Relaxed structures from a DFT study of AlEt3 adsorbed on α-cristobalite SiO2(101) with 2.4 OSiMe3 and 2.4 OH per nm²

They can include metastable forms and reference structures, such as a clean host or a free molecule. Learned potentials proposed many of the starting structures, and made any amorphous part.

A slab (AlC18H63O64Si36), relaxed in r2SCAN+rVV10 with the first 40 atoms held:
182
Lattice="12.8567 0 0 -2.0524 12.6918 0 0 0 33" pbc="T T F"
H 7.08 2.814 5
H 3.353 5.987 5
H -0.375 9.16 5
H 8.755 12.333 5
H 1.73 0.184 5.474
H 10.859 3.357 5.474
H 7.132 6.53 5.474
H 3.405 9.703 5.474
O 5.86 1.102 6.332
O 2.133 4.275 6.332
O 11.262 7.448 6.332
O 7.535 10.621 6.332
Si 6.589 2.542 6.355
Si 2.862 5.715 6.355
Si -0.866 8.888 6.355
Si 8.264 12.061 6.355
Si 2.254 0.294 6.843
O 9.267 0.518 6.773
Si 11.383 3.467 6.843
O 5.539 3.691 6.773
Si 7.656 6.64 6.843
O 1.812 6.864 6.773
Si 3.929 9.813 6.843
O 10.941 10.037 6.773
O 0 2.816 6.898
O 9.129 5.989 6.898
O 5.402 9.162 6.898
O 1.675 12.335 6.898
Si 5.232 0.017 7.345
O 2.383 1.84 7.29
Si 1.505 3.19 7.345
O 11.512 5.013 7.29
Si 10.634 6.363 7.345
O 7.785 8.186 7.29
Si 6.907 9.536 7.345
O 4.058 11.358 7.29
O 7.806 2.577 7.414
O 4.078 5.75 7.414
O 0.351 8.923 7.414
O 9.48 12.096 7.414
Si 9.106 1.725 7.832
Si 5.372 4.892 7.836
Si 1.648 8.062 7.846
O 10.411 2.674 7.864
O 6.68 5.841 7.866
O 2.952 9.019 7.868
Si 10.778 11.237 7.852
O -0.77 12.186 7.865
O 5.245 0.645 8.839
O 1.63 3.814 8.824
O 10.672 6.98 8.852
O 6.889 10.137 8.854
O 8.9 1.124 9.305
O 5.131 4.268 9.3
O 1.443 7.463 9.333
O 10.587 10.651 9.345
O 0.543 1.871 10.194
O 9.544 5.083 10.208
Si 4.854 0.207 10.339
Si 1.173 3.355 10.297
Si 10.225 6.544 10.35
O 5.82 8.236 10.304
O 2.146 11.412 10.264
Si 6.476 9.714 10.365
O 7.348 3.694 10.616
O 11.131 0.626 10.653
Si 9.624 1.182 10.742
Si 5.859 4.3 10.735
O 0.036 4.389 10.777
O 3.599 6.885 10.774
Si 2.098 7.47 10.809
O -0.119 10.122 10.795
Si -1.635 10.7 10.833
O 3.738 1.183 10.987
O 9.159 7.582 10.973
O 5.393 10.738 10.998
Si 12.601 0.933 11.25
Si 8.807 4.052 11.212
O 6.139 0.259 11.298
O 9.682 2.697 11.316
O 2.406 3.405 11.337
O 5.966 5.816 11.288
Si 5.099 7.187 11.307
O 7.775 9.768 11.312
Si 1.393 10.392 11.251
O 11.483 6.5 11.366
O 2.166 8.994 11.379
O -1.535 12.215 11.392
O 8.764 0.242 11.709
O 5.01 3.395 11.755
Si -0.106 5.61 11.827
O 1.202 6.566 11.796
O 10.344 9.785 11.817
Si 3.654 2.532 11.893
Si 8.993 8.896 11.918
Si 5.339 12.1 11.875
O 12.567 1.625 12.716
O 8.723 4.658 12.712
H 12.291 2.547 12.789
O 5.135 7.718 12.824
O 1.449 11.073 12.777
H 1.307 12.031 12.835
H 8.059 5.328 12.903
O -0.258 4.928 13.273
H 4.361 8.081 13.282
O 3.47 2.123 13.432
H 8.028 2.252 13.442
O 8.7 8.506 13.435
O 5.161 11.872 13.454
H 2.326 5.081 13.718
H 4.096 5.057 13.784
H 9.967 6.264 13.843
H -0.773 9.176 13.791
H 2.484 8.046 13.966
H 6.035 9.677 14.043
H -1.262 11.726 14.002
H 8.025 11.685 14.028
H 10.267 0.738 14.063
H 6.415 1.973 14.103
H 3.639 9.398 14.144
H 6.611 6.307 14.164
C 7.483 1.876 14.308
C 3.183 4.815 14.338
H 11.158 7.427 14.429
H 10.242 3.34 14.471
C 10.68 6.47 14.636
C 2.773 8.894 14.602
Al 1.368 10.293 14.618
H 10.326 10.703 14.646
C 7.747 12.588 14.576
Si 7.938 0.105 14.661
C -0.53 9.769 14.684
H 0.857 2.377 14.823
Si 3.228 3.016 14.832
Si 11.903 5.113 14.778
C -1.477 10.975 14.769
Si 7.918 8.28 14.885
C 7.284 6.522 14.999
C 6.47 9.425 15.006
H 3.163 0.035 15.105
H 8.053 5.753 15.061
H 7.725 2.528 15.151
C 11.031 3.526 15.206
H 3.17 5.458 15.221
H 11.672 2.646 15.257
H 2.79 12.32 15.275
H -0.706 9.095 15.532
H 6.775 10.344 15.5
C 1.784 11.978 15.542
C 1.657 2.346 15.563
H 0.802 6.569 15.638
H 10.138 6.568 15.575
H 5.687 8.973 15.618
H 8.197 12.521 15.57
H 5.505 3.393 15.746
H -1.384 11.484 15.732
H 1.792 1.301 15.847
H 6.672 6.444 15.904
C 4.629 2.811 16.035
C 0.324 5.659 16.012
H 3.921 7.627 16.006
C 3.144 8.401 16.007
H 10.094 8.776 16.037
H 4.925 1.769 16.152
H 10.544 3.631 16.18
H 1.103 4.936 16.234
H 4.669 11.305 16.238
C 9.045 8.715 16.318
C 5.201 12.254 16.315
H 1.336 2.885 16.455
H 2.281 7.978 16.528
H 3.512 9.221 16.631
H 6.559 0.298 16.723
H 8.758 9.685 16.73
H -0.179 5.917 16.949
H 4.296 3.175 17.012
H 6.008 12.124 17.041
H 8.957 7.979 17.122
C 1.604 11.976 17.064
H 0.603 11.636 17.348
H 3.795 0.271 17.522
H 2.313 11.302 17.552

A slab (AlC18H63O64Si36), relaxed in r2SCAN+rVV10 with the first 40 atoms held:
182
Lattice="12.8567 0 0 -2.0524 12.6918 0 0 0 33" pbc="T T F"
H 7.08 2.814 5
H 3.353 5.987 5
H -0.375 9.16 5
H 8.755 12.333 5
H 1.73 0.184 5.474
H 10.859 3.357 5.474
H 7.132 6.53 5.474
H 3.405 9.703 5.474
O 5.86 1.102 6.332
O 2.133 4.275 6.332
O 11.262 7.448 6.332
O 7.535 10.621 6.332
Si 6.589 2.542 6.355
Si 2.862 5.715 6.355
Si -0.866 8.888 6.355
Si 8.264 12.061 6.355
Si 2.254 0.294 6.843
O 9.267 0.518 6.773
Si 11.383 3.467 6.843
O 5.539 3.691 6.773
Si 7.656 6.64 6.843
O 1.812 6.864 6.773
Si 3.929 9.813 6.843
O 10.941 10.037 6.773
O 0 2.816 6.898
O 9.129 5.989 6.898
O 5.402 9.162 6.898
O 1.675 12.335 6.898
Si 5.232 0.017 7.345
O 2.383 1.84 7.29
Si 1.505 3.19 7.345
O 11.512 5.013 7.29
Si 10.634 6.363 7.345
O 7.785 8.186 7.29
Si 6.907 9.536 7.345
O 4.058 11.358 7.29
O 7.806 2.577 7.414
O 4.078 5.75 7.414
O 0.351 8.923 7.414
O 9.48 12.096 7.414
Si 9.106 1.725 7.83
Si 5.374 4.893 7.838
Si 1.648 8.065 7.849
O 10.413 2.671 7.863
O 6.681 5.842 7.865
O 2.954 9.018 7.867
Si 10.776 11.234 7.855
O -0.771 12.183 7.866
O 5.243 0.621 8.85
O 1.593 3.808 8.833
O 10.696 6.991 8.841
O 6.904 10.152 8.848
O 8.891 1.133 9.304
O 5.147 4.278 9.308
O 1.436 7.496 9.347
O 10.571 10.634 9.341
O 9.61 5.021 10.126
O 0.608 1.816 10.222
O 5.817 8.213 10.213
Si 1.195 3.318 10.317
Si 10.252 6.494 10.317
Si 6.481 9.684 10.341
O 2.152 11.381 10.302
Si 4.874 0.171 10.352
O 11.147 0.647 10.609
O 7.376 3.746 10.63
Si 9.633 1.171 10.733
Si 5.875 4.314 10.746
O 3.587 6.923 10.776
Si 2.079 7.486 10.828
O -0.141 10.09 10.787
Si -1.665 10.649 10.836
O 0.048 4.303 10.876
O 9.144 7.49 10.936
O 3.769 1.146 11.018
O 5.401 10.691 11.005
Si 8.857 4.06 11.191
O 6.172 0.221 11.295
Si 12.608 0.9 11.254
O 9.666 2.672 11.344
O 2.465 3.397 11.308
O 5.932 5.83 11.313
O 11.502 6.454 11.337
Si 5.097 7.216 11.269
O 7.769 9.69 11.304
Si 1.351 10.393 11.29
O -1.585 12.155 11.417
O 2.124 8.993 11.456
O 8.803 0.186 11.682
O 5.055 3.367 11.75
O 1.208 6.534 11.786
O 10.328 9.688 11.796
Si 3.692 2.517 11.891
Si -0.1 5.579 11.86
Si 8.978 8.796 11.89
Si 5.372 12.061 11.871
O 12.561 1.582 12.722
O 8.85 4.75 12.656
H 1.291 12.131 12.725
H 12.293 2.503 12.809
H 8.301 5.528 12.795
O 5.177 7.831 12.757
O 1.306 11.161 12.779
H 4.461 8.336 13.157
H 7.83 2.243 13.339
O -0.271 4.992 13.347
O 3.485 2.121 13.429
O 8.664 8.33 13.388
O 5.219 11.839 13.454
H 4.178 5.001 13.727
H 2.414 5.16 13.655
H -0.605 7.794 13.733
H 6.516 6.131 13.858
H 10.225 0.87 13.97
H 10.563 7.389 13.972
H 1.415 8.204 13.993
H 3.597 9.632 14.148
H -1.464 11.803 14.095
H 8.128 11.812 14.125
H 6.299 1.918 14.159
H 6.12 9.727 14.241
C 7.385 1.872 14.264
C 3.247 4.833 14.278
H 11.091 10.097 14.26
C 11.545 7.345 14.434
Si 7.948 0.138 14.641
C 9.817 0.052 14.567
H 9.92 4.371 14.682
Al 0.763 10.656 14.658
C -1.201 10.924 14.699
Si 3.17 3.041 14.798
Si -0.793 5.611 14.819
C 7.082 6.333 14.767
Si 7.862 8.029 14.818
C 1.645 8.891 14.814
H 0.697 2.935 14.876
H 7.818 5.541 14.926
H 3.683 8.058 14.991
C 3.162 9.025 14.955
H 7.677 2.562 15.061
C 6.642 9.384 15.131
H 1.414 1.365 15.172
H 3.285 5.476 15.159
H 2.742 12.19 15.228
H 11.536 7.983 15.316
C 1.512 2.429 15.394
C 10.728 4.459 15.41
H 3.281 0.314 15.505
H 10.252 0.132 15.567
H 11.148 3.461 15.571
H 6.368 6.269 15.595
H 7.16 10.237 15.574
H 1.246 8.401 15.71
C 1.74 12.052 15.655
H 5.402 3.359 15.808
H 1.383 6.288 15.805
H 5.895 9.049 15.855
H 3.435 9.554 15.87
C 4.492 2.827 16.09
C 0.539 5.674 16.115
C -1.68 11.17 16.14
H 10.091 11.304 16.21
H 4.743 1.786 16.288
C 9.011 8.043 16.283
H 9.641 8.933 16.306
H 4.835 11.273 16.262
C 5.257 12.277 16.303
H 0.903 4.698 16.428
H 10.309 4.788 16.364
H 9.646 7.162 16.355
H 1.375 2.561 16.469
H -1.224 12.069 16.564
H 6.529 0.254 16.668
H -1.417 10.345 16.812
H 4.13 3.268 17.024
H 0.093 6.157 16.991
H 6.062 12.27 17.042
H 8.378 8.069 17.177
C 1.849 11.784 17.163
H 2.394 10.859 17.373
H 0.864 11.677 17.623
H 2.366 12.581 17.71

A slab (C12H48O64Si36), relaxed in r2SCAN+rVV10 with the first 40 atoms held:
160
Lattice="12.8567 0 0 -2.0524 12.6918 0 0 0 29" pbc="T T F"
H 7.08 2.814 5
H 3.353 5.987 5
H -0.375 9.16 5
H 8.755 12.333 5
H 1.73 0.184 5.474
H 10.859 3.357 5.474
H 7.132 6.53 5.474
H 3.405 9.703 5.474
O 5.86 1.102 6.332
O 2.133 4.275 6.332
O 11.262 7.448 6.332
O 7.535 10.621 6.332
Si 6.589 2.542 6.355
Si 2.862 5.715 6.355
Si -0.866 8.888 6.355
Si 8.264 12.061 6.355
Si 2.254 0.294 6.843
O 9.267 0.518 6.773
Si 11.383 3.467 6.843
O 5.539 3.691 6.773
Si 7.656 6.64 6.843
O 1.812 6.864 6.773
Si 3.929 9.813 6.843
O 10.941 10.037 6.773
O 0 2.816 6.898
O 9.129 5.989 6.898
O 5.402 9.162 6.898
O 1.675 12.335 6.898
Si 5.232 0.017 7.345
O 2.383 1.84 7.29
Si 1.505 3.19 7.345
O 11.512 5.013 7.29
Si 10.634 6.363 7.345
O 7.785 8.186 7.29
Si 6.907 9.536 7.345
O 4.058 11.358 7.29
O 7.806 2.577 7.414
O 4.078 5.75 7.414
O 0.351 8.923 7.414
O 9.48 12.096 7.414
Si 9.104 1.722 7.834
Si 5.377 4.891 7.847
Si 1.649 8.069 7.839
O 10.411 2.671 7.866
O 6.681 5.845 7.866
O 2.957 9.016 7.865
Si 10.778 11.235 7.854
O -0.774 12.19 7.865
O 5.281 0.634 8.836
O 1.522 3.801 8.85
O 10.676 7.001 8.828
O 6.934 10.15 8.847
O 8.879 1.122 9.309
O 5.181 4.295 9.334
O 1.43 7.486 9.324
O 10.586 10.64 9.344
O 9.602 5.069 10.214
O 2.118 11.407 10.238
Si 4.837 0.187 10.321
O 0.485 1.887 10.298
Si 10.245 6.551 10.316
O 5.871 8.227 10.261
Si 6.506 9.711 10.342
Si 1.12 3.371 10.357
O 11.093 0.574 10.65
Si 9.597 1.162 10.749
O 7.372 3.764 10.738
O 3.63 6.934 10.677
Si 5.861 4.324 10.801
Si 2.134 7.526 10.774
O -0.112 10.097 10.789
Si -1.621 10.669 10.828
O 3.731 1.219 10.88
O 9.135 7.567 10.896
O 5.398 10.724 10.944
O 0.019 4.38 10.981
O 6.108 0.233 11.313
Si 12.547 0.882 11.291
O 9.687 2.673 11.327
O 2.41 3.43 11.326
Si 8.873 4.066 11.258
O 11.528 6.596 11.29
Si 5.101 7.227 11.276
O 7.769 9.756 11.343
Si 1.388 10.424 11.303
O 5.912 5.834 11.388
O 2.207 9.03 11.374
O -1.555 12.181 11.405
O 8.723 0.246 11.736
Si 3.635 2.511 11.847
O 4.995 3.385 11.783
O 1.274 6.596 11.762
O 10.344 9.748 11.809
Si 5.315 12.066 11.85
Si -0.089 5.734 11.864
Si 8.999 8.853 11.875
O 12.444 1.487 12.792
O 8.918 4.676 12.76
O 5.049 7.831 12.781
O 1.427 11.061 12.795
H 12.066 2.364 12.905
H 8.461 5.505 12.928
H 4.665 8.704 12.909
H 1.08 11.95 12.923
O 3.389 1.99 13.347
O -0.309 5.396 13.42
O 8.731 8.334 13.366
O 5.141 11.701 13.405
H 0.012 8.48 13.461
H 7.662 2.15 13.63
H 11.173 8.196 13.852
H 5.978 1.738 13.958
H 3.853 4.956 14.177
C -0.669 8.124 14.239
H 9.898 0.377 14.263
H 6.403 9.882 14.314
C 6.99 1.697 14.364
H 0.919 3.602 14.405
H 6.832 6.059 14.362
H 2.242 6.801 14.571
H 5.232 3.99 14.698
Si 5.463 12.643 14.75
Si -0.19 6.401 14.752
Si 3.175 2.659 14.86
C 4.187 4.223 14.915
Si 8.08 8.126 14.876
H 0.835 1.96 15.04
H 8.415 5.625 15.047
C 1.357 2.915 15.129
C 7.595 6.341 15.095
H -0.579 8.817 15.079
C 6.552 9.16 15.116
C 7.291 12.662 15.112
H 5.663 8.53 15.165
H 7.025 2.326 15.259
H 7.699 11.677 15.34
C 1.562 6.489 15.368
H 10.522 5.602 15.695
H 1.923 5.545 15.773
H 3.431 11.78 15.843
H 4.146 4.702 15.896
H 3.333 0.452 15.963
H 9.54 0.618 15.971
C 11.558 5.637 16.035
H 9.669 9.678 15.957
H 4.856 1.332 16.124
C 3.773 1.439 16.127
H 1.17 3.31 16.131
H 7.129 6.234 16.079
H 10.231 8.017 16.142
C 9.345 8.649 16.137
H 6.629 9.712 16.053
C 4.476 11.892 16.136
H 11.876 4.609 16.227
H 1.623 7.24 16.161
H 4.853 10.902 16.392
H 11.589 6.18 16.982
H 4.51 12.509 17.037
H 3.472 1.769 17.125
H 8.898 8.611 17.134
